Relaxed structures: I4/mmm Ca4Sb2O(001) on Pm-3m Ca3BiN(110)

3 cells of Ca4Sb2O(001) on 2 of Ca3BiN(110), with [010] along [001]; the film is strained by +4.2% and −1.7% in the plane and −0.4% along its normal. The learned potential PET-MAD placed the film on the substrate, for up to three pairs of terminations. DFT then relaxed up to 6 Å on each side of the interface, with the rest of the substrate held and the rest of the film rigid, and the same atoms of each slab alone.

The interface (14 Bi, 78 Ca, 14 N, 9 O and 18 Sb atoms), relaxed in r2SCAN+rVV10:
133
Lattice="4.8769 0 0 0 13.794 0 0 0 60.48" pbc="T T F"
Ca 2.435 5.337 6.678
Ca 2.435 12.234 6.678
Ca 0.001 3.282 7.997
N 2.434 3.603 8.037
Bi 4.875 6.813 8.031
Ca 0.001 10.179 7.997
N 2.434 10.5 8.037
Bi 4.875 13.71 8.031
Ca 2.44 1.623 9.561
Ca 2.44 8.52 9.561
Ca 2.439 5.089 9.869
Ca 2.439 11.986 9.869
Ca 0.001 0.014 11.452
N 2.437 0.005 11.469
Bi 4.874 3.398 11.467
Ca 0.001 6.911 11.452
N 2.437 6.902 11.469
Bi 4.874 10.295 11.467
Ca 2.438 1.724 13.159
Ca 2.438 5.173 13.159
Ca 2.438 8.621 13.159
Ca 2.438 12.07 13.159
Bi 0 0 14.884
Ca 0 3.449 14.884
N 2.438 3.449 14.884
Bi 0 6.897 14.884
Ca 0 10.346 14.884
N 2.438 10.346 14.884
Ca 2.438 1.724 16.608
Ca 2.438 5.173 16.608
Ca 2.438 8.621 16.608
Ca 2.438 12.07 16.608
Ca 0 0 18.332
N 2.438 0 18.332
Bi 0 3.449 18.332
Ca 0 6.897 18.332
N 2.438 6.897 18.332
Bi 0 10.346 18.332
Ca 2.438 1.724 20.056
Ca 2.438 5.173 20.056
Ca 2.438 8.621 20.056
Ca 2.438 12.07 20.056
Bi 0 0 21.781
Ca 0 3.449 21.781
N 2.438 3.449 21.781
Bi 0 6.897 21.781
Ca 0 10.346 21.781
N 2.438 10.346 21.781
Ca 2.438 1.724 23.505
Ca 2.438 5.173 23.505
Ca 2.438 8.621 23.505
Ca 2.438 12.07 23.505
Ca 0 0.031 25.221
Bi 0 3.395 25.212
Ca 0 6.892 25.221
N 2.439 6.891 25.212
Bi 0 10.292 25.19
N 2.439 13.787 25.218
Ca 2.439 5.074 26.825
Ca 2.439 11.954 26.754
Ca 2.439 1.621 27.13
Ca 2.439 8.438 27.135
N 2.439 3.559 28.544
Ca 0.001 10.174 28.518
N 2.439 10.423 28.484
Ca 0.001 3.298 28.646
Bi 0.001 13.712 28.743
Bi 0.002 6.795 28.793
Ca 2.44 12.088 29.933
Ca 2.441 5.209 30.082
Ca 0.004 0.379 32.085
Ca 0.006 9.216 32.561
Sb 2.444 2.574 32.806
Ca 0.005 4.854 32.805
Sb 2.445 11.685 32.938
Sb 2.444 7.041 32.963
O 0.006 9.378 35.054
Ca 0.006 11.722 35.119
Ca 2.444 0.205 35.151
Ca 0.006 2.447 35.183
O 0.006 4.782 35.164
Ca 2.444 4.767 35.227
Ca 0.006 7.099 35.243
Ca 2.444 9.397 35.153
O 0.006 0.201 35.339
Sb 2.445 2.489 37.422
Sb 2.445 7.087 37.422
Sb 2.445 11.685 37.422
Ca 0.006 0.191 37.84
Ca 0.006 4.789 37.84
Ca 0.006 9.387 37.84
Ca 2.444 2.49 40.593
Ca 2.444 7.088 40.593
Ca 2.444 11.686 40.593
Sb 0.006 0.191 41.01
Sb 0.006 4.789 41.01
Sb 0.006 9.387 41.01
Ca 2.444 0.191 43.263
Ca 0.006 2.49 43.264
O 2.445 2.49 43.264
Ca 2.444 4.789 43.263
Ca 0.006 7.088 43.264
O 2.445 7.088 43.264
Ca 2.444 9.387 43.263
Ca 0.006 11.686 43.264
O 2.445 11.685 43.264
Sb 0.006 0.19 45.517
Sb 0.006 4.788 45.517
Sb 0.006 9.386 45.517
Ca 2.444 2.49 45.935
Ca 2.444 7.088 45.935
Ca 2.444 11.686 45.935
Ca 0.006 0.191 48.687
Ca 0.006 4.789 48.687
Ca 0.006 9.387 48.687
Sb 2.445 2.49 49.105
Sb 2.445 7.088 49.105
Sb 2.445 11.686 49.105
O 0.005 0.189 51.424
Ca 2.447 0.188 51.37
Ca 0.008 2.488 51.352
O 0.005 4.787 51.424
Ca 2.447 4.787 51.37
Ca 0.008 7.086 51.352
O 0.005 9.385 51.424
Ca 2.447 9.384 51.37
Ca 0.008 11.684 51.352
Sb 2.44 2.489 53.634
Sb 2.44 7.087 53.634
Sb 2.44 11.685 53.634
Ca 0.006 0.19 53.869
Ca 0.006 4.788 53.869
Ca 0.006 9.386 53.869

The strained slab of I4/mmm Ca4Sb2O(001) alone (36 Ca, 9 O and 18 Sb atoms), relaxed in r2SCAN+rVV10:
63
Lattice="4.8769 0 0 0 13.794 0 0 0 34.56" pbc="T T F"
Ca 0.009 0.175 6.67
Ca 0.007 4.772 6.673
Ca 0.008 9.37 6.67
Sb 2.445 2.474 6.904
Sb 2.445 7.072 6.904
Sb 2.445 11.669 6.902
O 0.009 0.172 9.111
O 0.01 4.77 9.11
O 0.011 9.368 9.113
Ca 2.449 0.172 9.169
Ca 0.01 2.471 9.189
Ca 2.447 4.771 9.17
Ca 0.011 7.071 9.19
Ca 2.447 9.368 9.17
Ca 0.01 11.668 9.188
Sb 2.448 2.474 11.443
Sb 2.448 7.072 11.443
Sb 2.448 11.67 11.443
Ca 0.01 0.175 11.862
Ca 0.01 4.773 11.862
Ca 0.01 9.371 11.862
Ca 2.448 2.474 14.614
Ca 2.448 7.072 14.614
Ca 2.448 11.67 14.614
Sb 0.01 0.175 15.032
Sb 0.01 4.773 15.032
Sb 0.01 9.371 15.032
Ca 2.448 0.175 17.285
Ca 0.01 2.474 17.286
O 2.449 2.474 17.285
Ca 2.448 4.773 17.285
Ca 0.01 7.072 17.286
O 2.449 7.072 17.285
Ca 2.448 9.371 17.285
Ca 0.01 11.67 17.286
O 2.449 11.67 17.285
Sb 0.01 0.175 19.538
Sb 0.01 4.773 19.538
Sb 0.01 9.371 19.538
Ca 2.448 2.474 19.956
Ca 2.448 7.072 19.956
Ca 2.448 11.67 19.956
Ca 0.01 0.175 22.709
Ca 0.01 4.773 22.709
Ca 0.01 9.371 22.709
Sb 2.449 2.474 23.127
Sb 2.449 7.072 23.127
Sb 2.449 11.67 23.127
O 0.009 0.173 25.445
Ca 2.451 0.173 25.392
Ca 0.012 2.472 25.374
O 0.009 4.771 25.445
Ca 2.451 4.771 25.392
Ca 0.012 7.07 25.374
O 0.009 9.369 25.445
Ca 2.451 9.369 25.392
Ca 0.012 11.668 25.374
Sb 2.444 2.474 27.656
Sb 2.444 7.072 27.656
Sb 2.444 11.67 27.656
Ca 0.009 0.174 27.89
Ca 0.009 4.772 27.89
Ca 0.009 9.37 27.89
